Relaxed crystal structures

Ca5V3O12 (Pnma), relaxed in r2SCAN+U:
{"group": "Pnma", "cell": {"a": 6.771, "b": 15.989, "c": 10.398}, "sites": [["Ca", "4c", 0.0455, 0.25, 0.1859], ["Ca", "8d", 0.1267, 0.5918, 0.565], ["Ca", "8d", 0.1798, 0.6062, 0.1688], ["V", "4c", 0.027, 0.25, 0.5787], ["V", "8d", 0.1392, 0.5721, 0.8708], ["O", "4c", 0.2759, 0.25, 0.5959], ["O", "4c", 0.4506, 0.25, 0.0779], ["O", "8d", 0.042, 0.1205, 0.0367], ["O", "8d", 0.0541, 0.6578, 0.3562], ["O", "8d", 0.0763, 0.0099, 0.7684], ["O", "8d", 0.1874, 0.0415, 0.4866], ["O", "8d", 0.2206, 0.652, 0.769]]}

Ca5V3O12 (P212121), relaxed in r2SCAN+U:
{"group": "P2_12_12_1", "cell": {"a": 6.789, "b": 15.976, "c": 10.429}, "sites": [["Ca", "4a", 0.0472, 0.2489, 0.4377], ["Ca", "4a", 0.1271, 0.588, 0.8189], ["Ca", "4a", 0.1267, 0.9042, 0.8086], ["Ca", "4a", 0.1836, 0.6088, 0.4163], ["Ca", "4a", 0.1727, 0.8962, 0.4216], ["V", "4a", 0.0278, 0.2468, 0.8294], ["V", "4a", 0.1382, 0.5729, 0.1205], ["V", "4a", 0.1399, 0.9289, 0.1211], ["O", "4a", 0.2757, 0.2446, 0.8484], ["O", "4a", 0.4554, 0.2475, 0.3272], ["O", "4a", 0.0592, 0.6546, 0.6097], ["O", "4a", 0.0512, 0.8387, 0.6032], ["O", "4a", 0.9576, 0.6255, 0.215], ["O", "4a", 0.0811, 0.4889, 0.0144], ["O", "4a", 0.3152, 0.5429, 0.239], ["O", "4a", 0.2121, 0.6547, 0.0129], ["O", "4a", 0.9579, 0.8848, 0.2105], ["O", "4a", 0.0752, 0.0101, 0.0236], ["O", "4a", 0.3102, 0.9586, 0.2342], ["O", "4a", 0.2225, 0.8508, 0.0225]]}

Li4Y3VO8 (C2), relaxed in r2SCAN+U:
{"group": "C2", "cell": {"a": 6.152, "b": 9.802, "c": 6.165, "beta": 92.14}, "sites": [["Li", "2a", 0, 0.0141, 0], ["Li", "2b", 0, 0.5, 0.5], ["Li", "4c", 0.2362, 0.2036, 0.2451], ["Y", "2a", 0, 0.4848, 0], ["Y", "4c", 0.2445, 0.7466, 0.2586], ["V", "2b", 0, 0.9897, 0.5], ["O", "2a", 0, 0.2519, 0], ["O", "2a", 0, 0.7095, 0], ["O", "2b", 0, 0.1974, 0.5], ["O", "2b", 0, 0.7812, 0.5], ["O", "4c", 0.2451, 0.0102, 0.7286], ["O", "4c", 0.2434, 0.9834, 0.2541]]}

GeV2O6 (P-1), relaxed in r2SCAN+U:
{"group": "P-1", "cell": {"a": 2.872, "b": 4.644, "c": 7.082, "alpha": 87, "beta": 80.5, "gamma": 88.59}, "sites": [["Ge", "1a", 0, 0, 0], ["V", "2i", 0.327, 0.4679, 0.3147], ["O", "2i", 0.0678, 0.3112, 0.8108], ["O", "2i", 0.2268, 0.7052, 0.5499], ["O", "2i", 0.4414, 0.1736, 0.1258]]}

GeV2O6 (P42/mnm), relaxed in r2SCAN+U:
{"group": "P4_2/mnm", "cell": {"a": 4.432, "c": 8.833}, "sites": [["Ge", "2a", 0, 0, 0], ["V", "4e", 0, 0, 0.3353], ["O", "4f", 0.2993, 0.2993, 0], ["O", "8j", 0.3025, 0.3025, 0.3369]]}

SrAg2MnV2O8 (C2/c), relaxed in HSE06:
{"group": "C2/c", "cell": {"a": 9.982, "b": 5.589, "c": 13.779, "beta": 91.18}, "sites": [["Ag", "8f", 0.1598, 0.4564, 0.0966], ["Sr", "4e", 0, 0.924, 0.25], ["Mn", "4a", 0, 0, 0], ["V", "8f", 0.1739, 0.4629, 0.3697], ["O", "8f", 0.0962, 0.1915, 0.384], ["O", "8f", 0.102, 0.326, 0.9421], ["O", "8f", 0.1577, 0.0554, 0.6037], ["O", "8f", 0.1536, 0.4418, 0.755]]}
